Relaxed surfaces of Zr6ON (R32)

Miller indices refer to the conventional cell with roughly a = 5.7 Å, c = 31.4 Å. A slab's termination, or an adsorbate's site, needn't be the most stable one. Unless it was free, the lattice is the bulk crystal's, which may come from another functional.

A (0001) slab (2 N, 2 O and 12 Zr atoms), relaxed in r2SCAN with the first 9 atoms held:
16
Lattice="5.6565 0 0 -2.8282 4.8987 0 0 0 24.1388" pbc="T T F"
O 0 0 6.62
Zr 0.867 1.604 7.595
Zr -1.873 3.346 7.595
Zr 1.006 4.848 7.595
O 0 3.266 8.843
Zr -0.874 1.618 10.171
Zr 1.864 3.332 10.171
Zr -0.99 4.847 10.171
N 0 0 11.46
Zr 3.819 0.063 12.822
Zr 0.974 1.56 12.822
Zr 3.692 3.275 12.822
N 2.828 1.633 14.077
Zr 1.938 0.062 15.365
Zr 4.634 1.647 15.365
Zr 1.913 3.189 15.365

A (0001) slab with H added as an adsorbate (1 H, 2 N, 2 O and 12 Zr atoms), relaxed in r2SCAN with the first 9 atoms held:
17
Lattice="5.6565 0 0 -2.8282 4.8987 0 0 0 24.1388" pbc="T T F"
O 0 0 6.62
Zr 0.867 1.604 7.595
Zr -1.873 3.346 7.595
Zr 1.006 4.848 7.595
O 0 3.266 8.843
Zr -0.874 1.618 10.171
Zr 1.864 3.332 10.171
Zr -0.99 4.847 10.171
N 0 0 11.46
Zr 3.822 0.066 12.816
Zr 0.974 1.556 12.818
Zr 3.688 3.277 12.817
N 2.828 1.633 14.09
Zr 1.977 0.024 15.358
Zr 4.649 1.697 15.356
Zr 1.863 3.175 15.358
H 0.001 3.265 16.38

A (0001) slab with H added as an adsorbate (1 H, 2 N, 2 O and 12 Zr atoms), relaxed in r2SCAN with the first 9 atoms held:
17
Lattice="5.6565 0 0 -2.8282 4.8987 0 0 0 24.1388" pbc="T T F"
O 0 0 6.62
Zr 0.867 1.604 7.595
Zr -1.873 3.346 7.595
Zr 1.006 4.848 7.595
O 0 3.266 8.843
Zr -0.874 1.618 10.171
Zr 1.864 3.332 10.171
Zr -0.99 4.847 10.171
N 0 0 11.46
Zr 3.817 0.065 12.814
Zr 0.976 1.56 12.815
Zr 3.691 3.273 12.815
N 2.828 1.632 14.055
Zr 1.938 0.072 15.375
Zr 4.624 1.64 15.375
Zr 1.923 3.184 15.375
H 2.828 1.632 16.564

A (0001) slab with N added as an adsorbate (3 N, 2 O and 12 Zr atoms), relaxed in r2SCAN with the first 9 atoms held:
17
Lattice="5.6565 0 0 -2.8282 4.8987 0 0 0 24.1388" pbc="T T F"
O 0 0 6.62
Zr 0.867 1.604 7.595
Zr -1.873 3.346 7.595
Zr 1.006 4.848 7.595
O 0 3.266 8.843
Zr -0.874 1.618 10.171
Zr 1.864 3.332 10.171
Zr -0.99 4.847 10.171
N 0 0 11.46
Zr 3.818 0.076 12.816
Zr 0.986 1.553 12.816
Zr 3.68 3.268 12.816
N 2.828 1.632 14.076
Zr -0.973 1.69 15.423
Zr 1.851 3.209 15.428
Zr -0.874 4.895 15.426
N 0.001 3.263 16.292

A (0001) slab with N added as an adsorbate (3 N, 2 O and 12 Zr atoms), relaxed in r2SCAN with the first 9 atoms held:
17
Lattice="5.6565 0 0 -2.8282 4.8987 0 0 0 24.1388" pbc="T T F"
O 0 0 6.62
Zr 0.867 1.604 7.595
Zr -1.873 3.346 7.595
Zr 1.006 4.848 7.595
O 0 3.266 8.843
Zr -0.874 1.618 10.171
Zr 1.864 3.332 10.171
Zr -0.99 4.847 10.171
N 0 0 11.46
Zr 3.786 0.055 12.731
Zr 0.974 1.53 12.838
Zr 3.696 3.276 12.79
N 2.844 1.61 14.1
Zr 4.609 1.697 15.398
Zr 1.924 3.262 15.397
Zr 1.977 0.138 15.533
N 3.85 0.013 16.287

A (11-26) slab (10 N, 10 O and 60 Zr atoms), relaxed in r2SCAN with the first 32 atoms held:
80
Lattice="9.7973 0 0 3.2658 11.8974 0 0 0 26.4477" pbc="T T F"
Zr 6.465 0.634 11.008
Zr 9.849 0.647 10.985
Zr 4.965 6.597 11.015
Zr 11.378 6.609 10.993
Zr 3.281 0.592 11.087
Zr 8.149 6.554 11.094
O 9.797 4.97 11.232
N 8.164 10.939 11.243
Zr 8.164 3.402 11.406
Zr 9.797 9.371 11.368
Zr 1.595 3.371 11.464
Zr 4.937 3.371 11.464
Zr 3.19 9.309 11.483
Zr 6.607 9.309 11.483
O 1.633 1.344 12.487
N 6.532 7.273 12.476
Zr 6.48 5.264 13.481
Zr 9.864 5.252 13.504
Zr 4.832 11.187 13.496
Zr 8.216 11.199 13.473
Zr 3.251 5.21 13.582
Zr 11.445 11.144 13.575
O 4.899 3.626 13.72
N 3.266 9.595 13.731
Zr 3.266 2.058 13.894
Zr 4.899 8.027 13.857
Zr 6.494 2.026 13.952
Zr 9.835 2.026 13.952
Zr 8.089 7.965 13.971
Zr 11.506 7.965 13.971
O 6.532 0 14.975
N 1.633 5.928 14.964
O 1.643 3.963 7.818
Zr 1.474 2.032 8.529
N 9.703 0.48 8.596
O 4.901 6.265 8.585
Zr 8.129 1.939 8.693
Zr 4.863 1.987 8.7
Zr 3.234 7.887 8.684
Zr 6.466 7.865 8.661
Zr 9.818 7.943 8.675
Zr 3.239 4.768 8.879
Zr 4.668 10.699 8.897
Zr 6.406 4.682 9.037
Zr 9.827 4.701 8.972
Zr 8.3 10.735 9.032
Zr 11.507 10.659 9.041
N 6.494 9.814 9.14
O 6.517 2.699 10.026
N 11.437 8.632 9.99
Zr 1.573 3.918 15.98
Zr 4.957 3.893 15.988
Zr 9.731 9.849 15.977
Zr 3.324 9.855 15.953
Zr 8.147 3.847 16.088
Zr 6.552 9.792 16.069
O 9.797 2.278 16.217
N 8.184 8.243 16.239
Zr 4.934 0.684 16.433
Zr 8.143 0.689 16.434
Zr 3.19 6.61 16.436
Zr 9.793 6.65 16.378
Zr 1.576 0.676 16.452
Zr 6.602 6.618 16.473
O 4.905 10.526 17.447
N 6.519 4.558 17.456
Zr 3.303 2.56 18.384
Zr 6.407 2.554 18.423
Zr 4.765 8.475 18.427
Zr 8.191 8.506 18.424
Zr 11.553 8.482 18.419
Zr 9.816 2.543 18.459
Zr 6.526 11.27 18.748
O 4.87 0.9 18.841
Zr 8.136 5.197 18.808
Zr 1.696 5.312 18.812
Zr 4.898 5.31 18.779
N 3.273 6.859 18.838
Zr 3.27 11.19 18.833
Zr 9.742 11.213 18.769

A (11-29) slab (10 N, 10 O and 60 Zr atoms), relaxed in r2SCAN with the first 32 atoms held:
80
Lattice="9.7973 0 0 -1.6329 13.4738 0 0 0 25.5828" pbc="T T F"
O 4.899 9.911 10.81
Zr 4.899 4.533 11.193
Zr 1.708 4.451 11.294
Zr 8.089 4.451 11.294
N 3.266 6.097 11.359
Zr 4.832 7.706 11.422
Zr 8.216 7.722 11.402
Zr 1.648 7.649 11.492
N 1.633 2.266 11.894
Zr 6.532 10.353 12.325
Zr -0.038 10.311 12.376
Zr 3.304 10.311 12.376
O 8.164 11.926 12.443
Zr 1.581 0.107 12.51
Zr 4.965 0.091 12.531
Zr 8.149 0.034 12.6
O 0 8.13 13.007
Zr 0 2.752 13.39
Zr 3.19 2.67 13.491
Zr 6.607 2.67 13.491
N 8.164 4.316 13.556
Zr -0.067 5.925 13.619
Zr 3.317 5.941 13.599
Zr 6.547 5.868 13.689
N 6.532 0.485 14.091
Zr 1.633 8.572 14.522
Zr 4.861 8.53 14.573
Zr 8.202 8.53 14.573
O 3.266 10.145 14.64
Zr 4.847 11.8 14.707
Zr 8.231 11.784 14.728
Zr 1.618 11.727 14.797
O -0.041 1.91 7.889
Zr 1.485 0.205 8.109
Zr 4.872 0.384 8.147
Zr 8.155 0.367 8.195
Zr 1.561 3.422 8.178
Zr 4.986 3.507 8.28
Zr 8.117 3.466 8.288
N 1.663 5.376 8.587
O 0.01 11.703 8.744
N 8.105 7.962 9.026
Zr 6.648 6.194 9.108
Zr -0.108 6.327 9.056
Zr 3.353 6.328 9.147
Zr -0.203 9.6 9.202
Zr 6.512 9.409 9.347
Zr 3.194 9.497 9.408
N 6.556 4.022 9.713
Zr 1.632 12.075 10.14
Zr 8.125 12.035 10.183
Zr 4.814 12.096 10.203
O 4.866 0.221 10.321
Zr 0.08 1.845 10.35
Zr 3.218 1.796 10.357
Zr 6.482 1.836 10.353
O 4.896 6.35 15.209
Zr 8.12 0.866 15.627
Zr 4.915 0.971 15.618
Zr 1.683 0.888 15.653
N 3.247 2.532 15.706
Zr 4.804 4.157 15.826
Zr 8.159 4.192 15.805
Zr 1.653 4.144 15.881
N 0.011 12.163 16.287
Zr 3.243 6.805 16.642
Zr 6.515 6.84 16.62
Zr -0.139 6.618 16.779
Zr 6.58 10.035 16.81
Zr -0.092 10.016 16.864
Zr 3.298 10.024 16.891
O 8.166 8.296 16.971
O 0.022 4.525 17.263
Zr 1.635 12.6 17.725
Zr 4.999 12.665 17.747
Zr 8.215 12.732 17.734
Zr 3.211 2.327 17.817
Zr 6.649 2.265 17.831
Zr -0.147 2.481 17.905
N 8.209 0.731 18.033

A (10-11) slab (6 N, 6 O and 36 Zr atoms), relaxed in r2SCAN with the first 19 atoms held:
48
Lattice="5.6565 0 0 -2.8282 10.5934 0 0 0 29.1293" pbc="T T F"
O 2.828 1.029 11.787
Zr -1.864 10.336 11.949
Zr 1.838 7.741 12.34
N 0 6.475 12.59
Zr 3.814 5.182 12.868
Zr 1.954 2.596 13.21
Zr 3.727 0 13.6
Zr -0.874 7.998 13.99
Zr 0.986 5.411 14.332
N 2.828 4.119 14.61
Zr 4.667 2.853 14.86
Zr 0.965 0.258 15.251
O 0 9.564 15.413
Zr 1.864 8.262 15.684
Zr 3.684 5.674 16.02
Zr 1.864 3.086 16.356
O 0 1.785 16.627
Zr 3.793 0.498 16.789
Zr -0.99 8.496 17.18
Zr -1.142 6.738 7.631
N 2.727 5.818 7.856
Zr 1.133 4.42 8.062
Zr 4.556 1.812 8.48
Zr -1.735 9.862 8.852
Zr 1.921 7.276 9.18
Zr 3.83 4.616 9.532
N 0.01 3.31 9.632
Zr 1.862 2.075 10.03
Zr 0.96 10.125 10.429
O 2.819 8.848 10.505
Zr -0.979 7.511 10.833
Zr 0.842 4.912 11.165
Zr 4.686 2.333 11.501
N 2.82 7.229 17.416
Zr 0.986 5.937 17.727
Zr -0.87 3.349 18.05
Zr 0.937 0.744 18.402
Zr 1.986 8.735 18.862
Zr 3.775 6.166 19.19
N -0.023 4.889 19.56
Zr 1.826 3.602 19.672
Zr 3.847 0.93 20.076
Zr -1.03 8.972 20.335
O -2.765 10.394 20.284
Zr 1.077 6.361 20.756
Zr 4.575 3.731 21.103
O 2.869 2.451 21.309
Zr 1.114 1.336 21.43

A (11-26) slab (10 N, 10 O and 60 Zr atoms), relaxed in r2SCAN with the first 32 atoms held:
80
Lattice="9.7973 0 0 3.2658 11.8974 0 0 0 26.4548" pbc="T T F"
O 6.532 0 11.49
N 1.633 5.928 11.479
Zr 1.581 3.92 12.484
Zr 4.965 3.908 12.507
Zr 9.731 9.842 12.499
Zr 3.317 9.855 12.476
Zr 8.149 3.865 12.585
Zr 6.547 9.8 12.578
O 9.797 2.281 12.723
N 8.164 8.25 12.734
Zr 8.164 0.713 12.898
Zr 9.797 6.682 12.86
Zr 1.595 0.682 12.956
Zr 4.937 0.682 12.956
Zr 3.19 6.62 12.974
Zr 6.607 6.62 12.974
N 6.532 4.583 13.968
O 4.899 10.552 13.979
Zr 6.48 2.575 14.972
Zr 9.864 2.563 14.995
Zr 4.832 8.498 14.987
Zr 8.216 8.51 14.964
Zr 3.251 2.52 15.074
Zr 11.445 8.455 15.066
O 4.899 0.936 15.211
N 3.266 6.905 15.222
Zr 4.899 5.337 15.348
Zr 3.304 11.234 15.444
Zr 9.759 11.234 15.444
Zr 6.532 11.266 15.386
Zr 1.708 5.275 15.463
Zr 8.089 5.275 15.463
Zr 9.791 0.72 7.639
O 9.825 5.01 7.604
Zr 4.918 6.636 7.636
N 8.142 10.978 7.629
Zr 3.293 0.594 7.692
Zr 6.45 0.624 7.655
Zr 8.135 6.56 7.683
Zr 11.409 6.627 7.682
Zr 1.539 3.391 8.044
Zr 4.925 3.355 8.014
Zr 8.247 3.394 8.041
Zr 6.646 9.307 8.019
Zr 9.675 9.34 8.029
Zr 3.263 9.359 8.022
O 1.643 1.37 9.011
N 6.534 7.286 8.993
Zr 6.486 5.27 9.994
Zr 9.878 5.276 10.016
Zr 4.823 11.194 9.991
Zr 8.209 11.184 10.022
Zr 3.247 5.215 10.059
Zr 11.447 11.192 10.055
O 4.916 3.62 10.232
N 3.245 9.608 10.223
Zr 3.278 2.055 10.405
Zr 4.897 8.038 10.359
Zr 6.503 2.02 10.46
Zr 9.835 2.046 10.474
Zr 8.084 7.97 10.49
Zr 11.512 7.965 10.48
O 9.824 9.187 16.44
N 1.61 3.219 16.451
Zr 1.529 1.228 17.421
Zr 4.83 1.107 17.482
Zr 8.171 1.149 17.508
Zr 3.39 7.183 17.456
Zr 6.619 7.159 17.545
Zr 9.689 7.164 17.457
Zr 11.485 9.913 17.707
Zr 3.177 3.917 17.769
Zr 9.794 4.009 17.759
Zr 8.247 9.911 17.827
O 3.307 11.444 17.846
Zr 6.61 4.065 17.914
N 8.218 5.591 17.879
Zr 4.897 9.871 17.93
N 6.479 2.075 18.189
O 5.007 7.976 18.621

A (12-38) slab (14 N, 14 O and 84 Zr atoms), relaxed in r2SCAN with the first 37 atoms held:
112
Lattice="12.3375 0 0 -5.1867 14.0381 0 0 0 26.1736" pbc="T T F"
Zr -0.27 6.043 11.379
N -2.221 7.157 11.417
Zr 1.964 8.288 11.438
Zr 5.884 6.002 11.474
Zr 8.133 8.253 11.464
Zr 0.637 2.831 11.934
Zr 6.792 2.934 11.923
Zr 2.849 5.222 11.931
Zr 9.037 5.221 11.893
O 4.793 4.05 11.965
O -0.865 11.077 11.975
Zr 3.673 2.161 12.542
N 6.149 7.97 12.524
Zr 2.489 13.761 12.524
Zr 9.822 2.197 12.554
Zr -3.748 13.808 12.588
Zr 3.291 10.742 13.148
Zr -2.864 10.783 13.053
N 7.524 11.897 13.092
Zr -0.629 13.027 13.113
Zr 5.539 12.993 13.138
O 1.728 1.778 13.65
Zr -1.956 7.571 13.609
Zr 4.199 7.674 13.598
O 2.2 8.79 13.64
Zr 0.255 9.962 13.606
Zr 6.444 9.961 13.568
Zr 5.082 4.463 14.199
Zr 1.079 6.901 14.216
Zr 7.228 6.937 14.229
N 3.555 12.71 14.198
Zr -1.154 4.51 14.263
Zr -0.27 1.485 14.728
Zr 5.884 1.444 14.823
N 10.117 2.598 14.766
Zr 1.964 3.729 14.787
Zr 8.133 3.695 14.813
Zr 0.298 1.837 7.694
Zr 6.459 1.774 7.725
Zr -1.168 13.714 7.714
Zr 5.064 13.775 7.761
N -2.177 11.84 7.953
Zr -0.298 10.708 8.15
Zr 5.81 10.626 8.221
Zr -4.23 12.844 8.169
Zr 1.891 12.879 8.172
O 4.743 8.6 8.44
O 4.49 1.671 8.635
N 8.566 7.932 8.578
Zr -3.301 9.945 8.647
Zr 0.664 7.519 8.702
Zr 6.644 7.458 8.665
Zr 2.803 9.728 8.749
Zr -2.339 6.663 9.245
Zr 3.601 6.808 9.243
N 6.153 12.544 9.203
Zr 7.575 4.247 9.278
Zr 1.397 4.384 9.326
Zr 2.43 1.371 9.668
N 0.39 2.429 9.727
Zr 4.583 3.594 9.715
Zr 10.714 3.492 9.783
Zr 8.481 1.182 9.858
Zr 5.453 0.482 10.324
Zr 11.685 0.482 10.277
O 1.723 6.349 10.322
Zr -1.964 12.207 10.319
Zr 4.197 12.209 10.285
O 2.19 13.301 10.344
N 8.759 3.197 10.797
Zr 5.076 9.018 10.852
Zr -1.085 9.075 10.892
Zr 1.069 11.452 10.894
Zr 7.229 11.483 10.889
Zr 2.835 0.662 15.31
Zr 9.032 0.659 15.312
Zr 7.77 12.329 15.268
Zr 1.599 12.449 15.253
O -0.382 13.543 15.296
O -0.871 6.532 15.35
Zr 2.439 9.198 15.846
N 6.126 3.406 15.88
Zr 8.558 9.242 15.903
Zr 4.603 11.622 15.88
Zr -1.519 11.671 15.862
Zr 9.467 6.228 16.398
N 7.501 7.324 16.471
Zr 5.431 8.396 16.541
Zr -0.63 8.485 16.452
Zr 3.254 6.168 16.663
Zr 6.455 5.359 16.838
Zr 4.179 3.076 16.89
Zr 0.354 5.423 16.872
O -3.489 11.229 16.949
Zr 10.384 2.956 16.971
O 2.188 4.152 17.101
Zr 1.004 2.325 17.526
Zr 7.181 2.287 17.46
Zr -0.127 14.018 17.494
N 3.383 8.11 17.614
Zr 5.961 13.914 17.622
Zr 0.813 10.968 17.917
Zr 6.875 10.968 18.002
Zr 2.977 13.138 18.05
Zr -3.182 13.179 17.983
N 4.89 12 18.228
O 11.549 1.802 18.355
Zr -2.306 10.1 18.44
Zr 7.621 7.95 18.486
Zr 1.42 8.077 18.538
Zr 3.848 10.072 18.513
O -0.358 9.296 18.653

A (1 1 -2 12) slab (12 N, 12 O and 72 Zr atoms), relaxed in r2SCAN with the first 32 atoms held:
96
Lattice="9.7973 0 0 3.2658 15.4122 0 0 0 25.3551" pbc="T T F"
Zr 9.797 7.958 11.341
Zr 0.038 0.172 11.415
Zr 3.266 0.22 11.371
Zr 6.494 0.172 11.415
Zr 3.19 7.862 11.43
Zr 6.607 7.862 11.43
O 4.899 1.761 11.712
N 6.532 5.614 11.712
N 8.164 9.483 11.729
O 9.797 13.336 11.729
Zr 6.48 3.389 12.015
Zr 9.864 3.37 12.032
Zr 3.317 11.085 12.003
Zr 9.731 11.066 12.021
Zr 3.251 3.304 12.093
Zr 6.547 11 12.081
Zr 4.899 5.882 13.262
Zr 4.861 13.508 13.336
Zr 8.202 13.508 13.336
Zr 11.43 13.557 13.291
Zr 1.708 5.786 13.351
Zr 8.089 5.786 13.351
N 1.633 3.538 13.633
N 3.266 7.407 13.65
O 4.899 11.26 13.65
O 3.266 15.097 13.633
Zr 1.581 1.313 13.935
Zr 4.832 8.99 13.941
Zr 8.216 9.009 13.924
Zr 8.149 1.228 14.014
Zr 4.965 1.294 13.953
Zr 11.445 8.924 14.002
Zr 6.422 4.296 7.718
Zr 9.838 4.302 7.723
O 4.932 5.995 7.747
Zr 6.663 11.887 7.65
Zr 3.263 4.345 7.773
Zr 3.293 12.009 7.754
Zr 9.74 12.279 7.763
N 8.139 13.734 7.799
O 6.513 2.182 8.033
N 6.597 9.795 8.022
Zr 6.328 0.023 8.138
Zr 6.412 7.684 8.144
Zr 3.239 7.395 8.298
Zr 9.831 7.391 8.313
Zr 6.528 15.081 8.292
Zr 12.914 15.099 8.35
Zr 8.164 2.28 9.432
Zr 4.873 9.953 9.411
Zr 1.55 2.228 9.504
Zr 4.847 2.269 9.495
Zr 11.498 9.929 9.494
Zr 8.171 9.979 9.518
N 1.642 7.663 9.762
N 3.278 11.529 9.845
O 4.866 15.393 9.76
O 9.788 3.826 9.862
Zr 1.608 5.414 10.116
Zr 8.151 5.374 10.138
Zr 5.003 5.475 10.104
Zr 4.841 13.124 10.097
Zr 11.442 13.07 10.138
Zr 8.187 13.165 10.119
Zr 3.208 3.689 15.234
Zr 9.788 3.819 15.213
Zr 6.535 11.466 15.244
Zr 9.78 11.474 15.237
Zr 6.569 3.737 15.257
Zr 3.348 11.419 15.261
N 8.139 5.352 15.527
O 8.165 13.026 15.494
N 6.55 1.471 15.597
O 9.799 9.213 15.577
Zr 9.752 14.642 15.848
Zr 3.258 6.947 15.859
Zr 6.543 6.906 15.928
Zr 9.693 6.937 15.889
Zr 3.28 14.587 15.865
Zr 6.57 14.601 15.939
Zr 8.205 1.74 17.01
Zr 4.927 1.788 17.083
Zr 8.137 9.504 17.059
Zr 11.389 9.489 17.055
Zr 1.816 1.465 17.235
Zr 4.737 9.232 17.175
N 4.889 14.716 17.328
O 4.909 7.073 17.352
N 3.287 3.17 17.591
Zr 1.708 4.666 17.595
Zr 8.106 4.848 17.604
O 3.276 10.855 17.581
Zr 11.457 12.52 17.564
Zr 8.224 12.557 17.64
Zr 4.733 4.947 17.696
Zr 4.851 12.652 17.696

A (12-38) slab (14 N, 14 O and 84 Zr atoms), relaxed in r2SCAN with the first 42 atoms held:
112
Lattice="12.3375 0 0 -5.1867 14.0381 0 0 0 26.7119" pbc="T T F"
Zr 7.676 4.281 11.398
Zr 3.673 6.719 11.415
Zr 9.822 6.756 11.428
N 6.149 12.528 11.397
Zr 1.439 4.328 11.462
Zr 2.323 1.304 11.927
Zr 8.478 1.262 12.022
N 0.373 2.417 11.965
Zr 4.557 3.548 11.986
Zr 10.726 3.513 12.012
Zr 11.631 0.481 12.441
Zr 5.442 0.482 12.48
O 1.728 6.337 12.524
Zr -1.956 12.129 12.482
Zr 4.199 12.232 12.471
O 2.2 13.348 12.514
N 8.742 3.23 13.072
Zr 5.082 9.021 13.073
Zr -1.154 9.068 13.137
Zr 1.079 11.459 13.09
Zr 7.228 11.495 13.103
Zr -0.27 6.043 13.601
N -2.221 7.157 13.64
Zr 5.884 6.002 13.697
Zr 1.964 8.288 13.661
Zr 8.133 8.253 13.687
Zr 6.792 2.934 14.146
Zr 9.037 5.221 14.116
Zr 0.637 2.831 14.157
O 4.793 4.05 14.188
Zr 2.849 5.222 14.154
O -0.865 11.077 14.198
N 6.149 7.97 14.747
Zr 2.489 13.761 14.747
Zr 3.673 2.161 14.764
Zr 9.822 2.197 14.777
Zr -3.748 13.808 14.811
Zr -2.864 10.783 15.276
N 7.524 11.897 15.314
Zr -0.629 13.027 15.336
Zr 3.291 10.742 15.371
Zr 5.539 12.993 15.361
O 4.224 6.156 7.817
Zr -2.297 11.166 8.249
Zr 1.432 8.995 8.288
Zr 7.661 9.099 8.314
Zr 3.865 11.112 8.272
N 0.429 7.127 8.49
Zr 2.312 5.983 8.568
Zr 8.44 5.901 8.734
Zr 4.512 8.094 8.691
Zr -1.633 8.164 8.734
O 7.338 3.857 9.002
Zr 5.434 5.048 9.085
Zr -0.8 5.288 9.109
O 1.902 10.984 9.194
Zr 3.208 2.76 9.305
Zr 9.276 2.783 9.264
N -1.164 3.332 9.606
N 8.745 7.835 9.739
Zr 0.227 1.868 9.818
Zr 6.207 2.075 9.788
Zr 4.973 13.589 9.846
Zr -1.2 13.692 9.868
Zr -0.17 10.676 10.231
N -2.209 11.737 10.282
Zr 1.989 12.903 10.271
Zr 5.888 10.508 10.407
Zr -4.229 12.793 10.35
Zr 6.781 7.469 10.789
Zr -3.268 9.799 10.841
O 4.325 1.617 10.868
Zr 0.628 7.44 10.851
O 4.79 8.581 10.876
Zr 2.874 9.791 10.871
Zr -1.953 7.576 15.814
Zr 4.19 7.711 15.804
Zr 6.422 9.956 15.822
O 1.727 1.794 15.9
O 2.206 8.807 15.853
Zr 0.233 9.978 15.863
Zr -1.176 4.493 16.444
Zr 5.032 4.457 16.396
Zr 1.069 6.943 16.419
Zr 7.194 6.887 16.42
N 3.53 12.707 16.424
Zr -0.274 1.47 16.93
N 10.096 2.584 17.018
Zr 1.959 3.745 17.002
Zr 8.023 3.662 17.092
Zr 5.846 1.431 17.219
Zr 9.044 0.623 17.389
Zr 1.582 12.385 17.444
Zr 2.947 0.707 17.455
O -0.883 6.49 17.5
Zr 7.76 12.321 17.468
O -0.414 13.47 17.656
Zr -1.547 11.596 17.945
Zr 8.627 9.102 18.038
Zr 2.474 9.273 18.046
Zr 4.59 11.607 18.017
N 5.976 3.379 18.167
Zr 3.405 6.234 18.467
Zr 9.465 6.222 18.532
Zr 5.597 8.438 18.593
Zr -0.673 8.476 18.557
N 7.489 7.28 18.767
Zr 10.229 3.2 19.03
Zr 0.282 5.362 18.984
Zr 4.017 3.341 19.091
Zr 6.437 5.351 19.057
O 2.233 4.56 19.195

A (1 1 -2 15) slab (14 N, 14 O and 84 Zr atoms), relaxed in r2SCAN with the first 41 atoms held:
112
Lattice="9.7973 0 0 -1.6329 17.5934 0 0 0 26.9789" pbc="T T F"
O 0 16.091 11.373
Zr 6.532 4.699 11.681
N 3.266 2.328 11.794
Zr -0.075 4.594 11.758
Zr 3.341 4.594 11.758
Zr 3.214 0.084 11.851
Zr 6.598 0.063 11.867
Zr 8.149 17.584 11.92
N 4.899 6.172 12.233
Zr 3.266 12.324 12.548
Zr 0.038 12.271 12.587
Zr 6.494 12.271 12.587
Zr 3.281 7.642 12.748
Zr 0.052 7.734 12.68
Zr 6.465 7.714 12.695
O 6.532 10.002 12.653
O 4.899 13.818 13.055
Zr 4.823 2.321 13.441
Zr 8.24 2.321 13.441
Zr 1.633 2.426 13.363
N 8.164 0.055 13.476
Zr 0.067 15.383 13.549
Zr 6.48 15.404 13.534
Zr 3.251 15.311 13.602
N 0 3.899 13.915
Zr 8.164 10.051 14.23
O 1.633 7.729 14.336
Zr 1.595 9.998 14.27
Zr 4.937 9.998 14.27
Zr 1.566 5.44 14.378
Zr 8.179 5.368 14.431
Zr 4.95 5.461 14.362
O 0 11.545 14.738
Zr 6.532 0.152 15.046
Zr 3.341 0.047 15.124
Zr 9.722 0.047 15.124
Zr 1.581 13.131 15.216
Zr 4.965 13.11 15.232
N 1.633 15.375 15.159
Zr 8.149 13.038 15.285
N 4.899 1.625 15.598
Zr 3.189 1.571 7.668
Zr 6.606 1.562 7.703
Zr 0.005 1.561 7.782
O 1.657 3.211 7.912
O 1.613 17.144 7.891
Zr 3.392 9.028 8.442
Zr 3.134 4.816 8.493
Zr -0.043 4.509 8.601
Zr 6.559 4.486 8.618
N 3.333 6.919 8.588
Zr 0.024 9.125 8.563
Zr 6.471 9.366 8.595
N 4.872 10.821 8.778
Zr 6.441 16.722 9.178
Zr 0.039 16.887 9.232
Zr 3.254 16.954 9.153
Zr 6.346 12.45 9.294
Zr 3.259 12.112 9.43
O 6.53 14.577 9.399
Zr -0.101 12.141 9.477
O 6.549 0.768 9.76
Zr 1.607 6.906 9.991
N 8.172 4.584 10.091
Zr 4.904 6.924 10.098
Zr 8.232 6.872 10.07
Zr 4.896 2.272 10.222
Zr 8.148 2.3 10.186
Zr 1.747 2.367 10.182
N 0.011 8.421 10.587
Zr 8.158 14.589 10.842
O 1.61 12.272 10.938
Zr 1.566 14.529 10.941
Zr 4.877 14.514 10.899
Zr 8.176 9.922 11.041
Zr 1.577 9.973 11.015
Zr 4.92 10.016 11.033
Zr 3.272 7.754 15.945
Zr 6.517 7.761 15.934
O 6.539 5.473 16.03
Zr 0.09 7.699 15.959
Zr 3.299 3.116 16.124
Zr 0.019 3.234 16.072
Zr 6.435 3.175 16.061
O 4.902 9.277 16.36
Zr 3.192 15.34 16.757
Zr 6.588 15.393 16.793
Zr -0.011 15.5 16.756
Zr 0.009 10.778 16.898
Zr 6.492 10.843 16.886
N 6.539 13.105 16.873
Zr 3.3 10.79 16.983
N 8.173 16.978 17.227
Zr 4.912 5.595 17.55
Zr 8.146 5.573 17.526
O 1.685 3.185 17.594
Zr 1.504 5.323 17.638
Zr 4.924 0.865 17.699
Zr 8.191 0.835 17.779
Zr 1.5 1.024 17.806
O 0.022 6.885 18.199
Zr 8.188 13.236 18.32
Zr 8.186 8.539 18.362
Zr 4.967 8.578 18.441
N 1.612 10.749 18.355
Zr 4.922 13.212 18.382
Zr 1.58 8.657 18.51
Zr 1.801 12.93 18.498
N 3.257 14.52 19.015
Zr 1.709 16.095 19.198
Zr 4.783 16.127 19.247
Zr 8.137 16.266 19.26

A (01-12) slab (6 N, 6 O and 36 Zr atoms), relaxed in r2SCAN with the first 18 atoms held:
48
Lattice="5.6565 0 0 0 10.9644 0 0 0 29.029" pbc="T T F"
Zr 3.684 4.023 12.176
Zr 0.899 9.505 12.176
Zr 4.782 1.042 12.972
Zr 1.864 6.494 13.017
O 0 7.781 13.349
Zr 0.986 3.514 13.807
Zr 3.793 9.008 13.771
N 2.828 4.797 14.128
Zr 4.667 6.043 14.463
Zr 1.838 0.545 14.566
N 0 1.791 14.901
Zr 3.814 3.073 15.222
Zr 0.965 8.544 15.258
O 2.828 9.77 15.68
Zr 4.693 0.094 16.012
Zr 1.954 5.545 16.057
Zr 0.856 2.564 16.853
Zr 3.727 8.046 16.853
Zr 3.845 0.117 7.78
Zr 1.765 2.4 8.419
Zr 4.593 8.034 8.492
O 2.821 9.361 8.635
Zr 0.917 10.447 9.113
Zr 3.963 4.948 9.153
N 5.624 6.371 9.381
Zr 1.814 7.53 9.702
Zr 4.702 2.003 9.944
N 2.852 3.281 10.109
Zr 1.012 4.61 10.46
Zr 3.791 10.007 10.642
O 0.007 0.261 11.051
Zr 1.868 1.575 11.329
Zr 4.721 7.016 11.411
Zr 1.908 10.517 17.637
Zr 4.711 5.033 17.718
O 2.855 6.322 18.068
Zr 3.768 2.027 18.44
Zr 1.026 7.539 18.476
N 0.002 3.328 18.851
Zr 1.872 4.559 19.095
Zr 4.605 10.003 19.204
N 2.748 0.299 19.575
Zr 0.879 1.577 19.903
Zr 3.944 7.113 19.883
O 5.629 8.334 20.221
Zr 4.555 3.938 20.604
Zr 1.674 9.593 20.599
Zr 3.786 0.949 21.311
